Relaxed structures: Pnma Ir3Si4(100) on I4/mmm MoSi2(001)

5 cells of Ir3Si4(100) on 11 of MoSi2(001), with [011] along [120]; the film is strained by +4.5% and +0.8% in the plane and −1.1% along its normal. The learned potential PET-MAD placed the film on the substrate, for up to three pairs of terminations. DFT then relaxed up to 6 Å on each side of the interface, with the rest of the substrate held and the rest of the film rigid, and the same atoms of each slab alone.

The interface (60 Ir, 33 Mo and 146 Si atoms), relaxed in r2SCAN+rVV10:
239
Lattice="3.1979 6.3958 0 -12.7916 9.5937 0 0 0 43.2" pbc="T T F"
Si -1.597 1.596 6.997
Si -4.794 4.794 6.997
Si -1.597 4.794 6.997
Si 1.601 4.794 6.997
Si -7.992 7.992 6.997
Si -4.794 7.992 6.997
Si -1.596 7.992 6.997
Si -11.19 11.19 6.997
Si -7.992 11.19 6.997
Si -4.794 11.19 6.997
Si -7.992 14.388 6.997
Mo -3.198 3.196 8.237
Mo 0 3.196 8.237
Mo -6.396 6.394 8.237
Mo -3.198 6.394 8.237
Mo 0 6.394 8.237
Mo 3.198 6.394 8.237
Mo -9.594 9.592 8.237
Mo -6.396 9.592 8.237
Mo -3.198 9.592 8.237
Mo -9.594 12.79 8.237
Mo -6.396 12.79 8.237
Si -1.599 1.598 9.493
Si -4.796 4.795 9.493
Si -1.599 4.795 9.493
Si 1.599 4.795 9.493
Si -7.994 7.993 9.493
Si -4.796 7.993 9.493
Si -1.599 7.993 9.493
Si -11.192 11.191 9.493
Si -7.994 11.191 9.493
Si -4.796 11.191 9.493
Si -7.994 14.389 9.493
Si 0 0 10.797
Si -3.198 3.198 10.797
Si 0 3.198 10.797
Si -6.396 6.396 10.797
Si -3.198 6.396 10.797
Si 0 6.396 10.797
Si -9.594 9.594 10.797
Si -6.396 9.594 10.797
Si -3.198 9.594 10.797
Si -9.594 12.792 10.797
Si -6.396 12.792 10.797
Mo -1.599 1.599 12.068
Mo -4.797 4.797 12.068
Mo -1.599 4.797 12.068
Mo 1.599 4.797 12.068
Mo -7.995 7.995 12.068
Mo -4.797 7.995 12.068
Mo -1.599 7.995 12.068
Mo -11.193 11.193 12.068
Mo -7.995 11.193 12.068
Mo -4.797 11.193 12.068
Mo -7.995 14.391 12.068
Si -6.395 6.398 13.337
Si -3.194 6.385 13.336
Si -6.396 9.607 13.343
Si -3.195 9.595 13.346
Si -6.393 12.802 13.348
Si -0.002 0.002 13.364
Si -3.203 3.183 13.367
Si 0.003 3.191 13.354
Si -0.007 6.389 13.368
Si -9.597 9.606 13.373
Si -9.594 12.791 13.38
Si -4.787 8.001 14.62
Si -1.616 1.59 14.705
Si -4.793 4.757 14.662
Si -1.613 4.765 14.681
Si 1.579 4.791 14.712
Si -8.001 8.027 14.676
Si -1.613 7.983 14.684
Si -11.19 11.198 14.736
Si -7.972 11.209 14.701
Si -4.786 11.206 14.663
Si -7.994 14.404 14.705
Mo -3.198 6.341 15.94
Mo -6.372 6.412 15.861
Mo -3.21 9.571 15.946
Mo -3.248 3.171 15.995
Mo -0.055 3.17 16.004
Mo -0.029 6.398 15.964
Mo -9.555 9.621 15.97
Mo -6.33 9.633 16.022
Mo -9.588 12.788 15.998
Mo -6.378 12.802 15.988
Mo 0.004 0.009 16.078
Si -4.693 7.88 17.074
Si -4.927 4.797 17.199
Si 1.594 4.792 17.235
Si -1.625 4.876 17.228
Si -7.792 8.011 17.224
Si -4.699 11.329 17.25
Si -7.83 14.43 17.225
Si -1.716 1.586 17.267
Si -1.78 7.991 17.253
Si -7.962 11.203 17.256
Si -11.248 11.227 17.385
Si -0.093 3.486 18.485
Si -5.822 9.348 18.518
Si -6.106 13.067 18.516
Si -3.369 6.115 18.643
Si -9.423 15.662 18.613
Ir -0.329 7.995 19.164
Ir -3.528 8.457 19.229
Ir -9.319 11.112 19.227
Ir -5.327 4.794 19.584
Ir -1.406 5.139 19.623
Ir -10.567 8.303 19.606
Ir -5.101 11.297 19.642
Ir 0.705 1.715 19.721
Ir 1.553 4.787 19.689
Ir -7.517 7.97 19.693
Si -3.242 3.768 19.933
Si -9.179 13.304 19.944
Si -5.381 7.087 20.08
Si 1.685 7.135 20.058
Si -7.321 10.329 20.101
Si -1.941 7.107 20.941
Si -0.044 3.7 21.192
Si -9.076 6.868 21.185
Si -10.803 10.04 21.23
Si -3.697 10.101 21.177
Si -4.667 5.209 21.894
Si 2.3 5.22 21.949
Si -6.664 8.433 21.944
Si 0.339 8.391 21.854
Si -8.665 11.58 21.88
Ir -2.429 4.311 22.245
Ir -4.266 7.682 22.181
Ir -6.353 10.891 22.241
Ir -0.557 1.288 22.258
Ir -8.21 13.933 22.256
Ir -1.303 7.386 23.328
Ir -8.349 7.329 23.446
Ir -10.293 10.531 23.427
Ir -3.246 10.532 23.437
Ir 0.552 4.179 23.457
Si -4.095 3.396 23.737
Si -5.983 6.595 23.705
Si 1.017 6.613 23.737
Si -9.882 12.992 23.746
Si -7.94 9.789 23.75
Si 0.103 1.649 24.535
Si -1.816 4.847 24.535
Si -3.735 8.044 24.535
Si -5.654 11.242 24.535
Si -7.572 14.44 24.535
Si -5.485 4.725 25.512
Si 1.55 4.725 25.512
Si -7.404 7.922 25.512
Si -0.368 7.922 25.512
Si -9.322 11.12 25.512
Ir -0.412 3.529 26.107
Ir -3.406 3.799 26.051
Ir -2.331 6.727 26.107
Ir -5.325 6.996 26.051
Ir 1.711 6.996 26.051
Ir -11.285 9.925 26.107
Ir -4.25 9.925 26.107
Ir -7.243 10.194 26.051
Ir -6.169 13.123 26.107
Ir -9.162 13.392 26.051
Si -7.302 5.8 27.132
Si -0.266 5.8 27.132
Si -9.22 8.998 27.132
Si -2.185 8.998 27.132
Si -11.139 12.196 27.132
Si -1.866 2.601 27.832
Si -3.785 5.799 27.832
Si -5.704 8.996 27.832
Si -7.623 12.194 27.832
Si -9.541 15.392 27.832
Ir -3.935 3.529 28.858
Ir 0.112 3.796 28.915
Ir -5.854 6.727 28.858
Ir 1.182 6.727 28.858
Ir -8.842 6.994 28.915
Ir -1.806 6.994 28.915
Ir -7.772 9.924 28.858
Ir -10.76 10.192 28.915
Ir -3.725 10.192 28.915
Ir -9.691 13.122 28.858
Si -0.049 1.524 29.45
Si -1.968 4.722 29.45
Si -3.886 7.92 29.45
Si -5.805 11.118 29.45
Si -7.724 14.315 29.45
Si -5.337 4.849 30.431
Si 1.698 4.849 30.431
Si -7.256 8.047 30.431
Si -0.22 8.047 30.431
Si -9.175 11.245 30.431
Si -0.596 3.408 31.236
Si -2.515 6.606 31.236
Si -11.469 9.803 31.236
Si -4.434 9.803 31.236
Si -6.353 13.001 31.236
Ir -1.024 0.978 31.559
Ir -2.943 4.176 31.559
Ir -4.861 7.373 31.559
Ir -6.78 10.571 31.559
Ir -8.699 13.769 31.559
Ir 1.038 4.413 32.723
Ir -7.916 7.611 32.723
Ir -0.88 7.611 32.723
Ir -9.834 10.809 32.723
Ir -2.799 10.809 32.723
Si 0.651 2.005 33.087
Si -1.268 5.203 33.087
Si -10.222 8.401 33.087
Si -3.187 8.401 33.087
Si -5.106 11.599 33.087
Si -3.579 3.751 33.835
Si -5.498 6.949 33.835
Si 1.538 6.949 33.835
Si -7.416 10.146 33.835
Si -9.335 13.344 33.835
Si 0.072 3.865 34.947
Si -8.882 7.063 34.947
Si -1.847 7.063 34.947
Si -10.801 10.261 34.947
Si -3.766 10.261 34.947
Ir -0.062 1.609 35.333
Ir -1.981 4.807 35.333
Ir -4.958 5.107 35.336
Ir 2.077 5.107 35.336
Ir -3.899 8.005 35.333
Ir -6.877 8.305 35.336
Ir 0.159 8.305 35.336
Ir -5.818 11.203 35.333
Ir -8.796 11.503 35.336
Ir -7.737 14.401 35.333
Si -6.929 6.079 36.224
Si 0.107 6.079 36.224
Si -8.848 9.277 36.224
Si -1.812 9.276 36.224
Si -10.766 12.474 36.224

The strained slab of Pnma Ir3Si4(100) alone (60 Ir and 80 Si atoms), relaxed in r2SCAN+rVV10:
140
Lattice="3.1979 6.3958 0 -12.7916 9.5937 0 0 0 32" pbc="T T F"
Si -0.185 3.533 7.147
Si -9.184 6.914 7.17
Si -9.331 15.514 7.282
Si -3.384 5.992 7.476
Si -5.313 9.284 7.464
Ir 0.526 1.662 8.241
Ir 1.608 4.761 8.233
Ir -10.455 8.491 8.233
Ir -1.31 5.21 8.309
Ir -7.351 8.127 8.271
Ir -3.377 8.208 8.263
Ir -5.104 11.501 8.319
Ir -5.275 4.613 8.366
Si 1.573 7.106 8.533
Ir -0.561 8.026 8.47
Ir -9.363 11.146 8.473
Si -3.088 3.783 8.585
Si -5.4 6.939 8.64
Si -7.197 10.483 8.572
Si -9.041 13.392 8.594
Si -9.01 7.022 9.749
Si 0.016 3.638 9.76
Si -3.818 10.072 9.803
Si -2.051 6.887 9.901
Si -10.977 10.112 9.924
Si 2.319 5.206 10.498
Si -6.643 8.453 10.54
Si -4.655 5.175 10.568
Si 0.371 8.39 10.568
Si -8.529 11.629 10.566
Ir -0.515 1.238 10.888
Ir -2.349 4.424 10.909
Ir -4.345 7.616 10.89
Ir -6.22 10.84 10.903
Ir -8.122 14.051 10.891
Ir 0.653 4.166 12.039
Ir -8.322 7.407 12.038
Ir -1.306 7.346 12.096
Ir -10.239 10.57 12.094
Ir -3.208 10.556 12.062
Si -4.057 3.392 12.386
Si -6 6.6 12.364
Si 1.057 6.591 12.373
Si -7.888 9.82 12.384
Si -9.805 13.012 12.371
Si 0.139 1.648 13.186
Si -1.78 4.846 13.186
Si -3.699 8.043 13.186
Si -5.617 11.241 13.186
Si -7.536 14.439 13.186
Si -5.449 4.724 14.162
Si 1.587 4.724 14.162
Si -7.368 7.921 14.162
Si -0.332 7.921 14.162
Si -9.286 11.119 14.162
Ir -3.37 3.797 14.702
Ir -5.289 6.995 14.702
Ir 1.747 6.995 14.702
Ir -7.207 10.193 14.702
Ir -9.126 13.391 14.702
Ir -0.376 3.528 14.758
Ir -2.295 6.726 14.758
Ir -11.249 9.924 14.758
Ir -4.214 9.924 14.758
Ir -6.133 13.121 14.758
Si -7.266 5.799 15.783
Si -0.23 5.799 15.783
Si -9.184 8.997 15.783
Si -2.149 8.997 15.783
Si -11.103 12.195 15.783
Si -1.83 2.6 16.482
Si -3.749 5.798 16.482
Si -5.668 8.995 16.482
Si -7.587 12.193 16.482
Si -9.505 15.391 16.482
Ir -3.899 3.528 17.509
Ir -5.817 6.726 17.509
Ir 1.218 6.726 17.509
Ir -7.736 9.923 17.509
Ir -9.655 13.121 17.509
Ir 0.149 3.795 17.565
Ir -8.806 6.993 17.565
Ir -1.77 6.993 17.565
Ir -10.724 10.191 17.565
Ir -3.689 10.191 17.565
Si -0.013 1.523 18.101
Si -1.932 4.721 18.101
Si -3.85 7.919 18.101
Si -5.769 11.117 18.101
Si -7.688 14.314 18.101
Si -5.301 4.848 19.082
Si 1.734 4.848 19.082
Si -7.22 8.046 19.082
Si -0.184 8.046 19.082
Si -9.138 11.244 19.082
Si -0.56 3.407 19.886
Si -2.479 6.605 19.886
Si -11.433 9.803 19.886
Si -4.398 9.803 19.886
Si -6.317 13 19.886
Ir -0.988 0.977 20.209
Ir -2.906 4.174 20.209
Ir -4.825 7.372 20.209
Ir -6.744 10.57 20.209
Ir -8.663 13.768 20.209
Ir 1.074 4.412 21.373
Ir -7.88 7.61 21.373
Ir -0.844 7.61 21.373
Ir -9.798 10.808 21.373
Ir -2.763 10.808 21.373
Si 0.687 2.004 21.738
Si -1.232 5.202 21.738
Si -10.186 8.4 21.738
Si -3.151 8.4 21.738
Si -5.07 11.598 21.738
Si -3.543 3.75 22.486
Si -5.462 6.948 22.486
Si 1.574 6.948 22.486
Si -7.38 10.146 22.486
Si -9.299 13.343 22.486
Si 0.108 3.865 23.597
Si -8.846 7.062 23.597
Si -1.811 7.062 23.597
Si -10.765 10.26 23.597
Si -3.73 10.26 23.597
Ir -0.026 1.608 23.983
Ir -1.945 4.806 23.983
Ir -4.922 5.106 23.986
Ir 2.113 5.106 23.986
Ir -3.863 8.004 23.983
Ir -6.841 8.304 23.986
Ir 0.195 8.304 23.986
Ir -5.782 11.202 23.983
Ir -8.759 11.502 23.986
Ir -7.701 14.4 23.983
Si -6.893 6.078 24.874
Si 0.143 6.078 24.874
Si -8.812 9.275 24.874
Si -1.776 9.275 24.874
Si -10.73 12.473 24.874
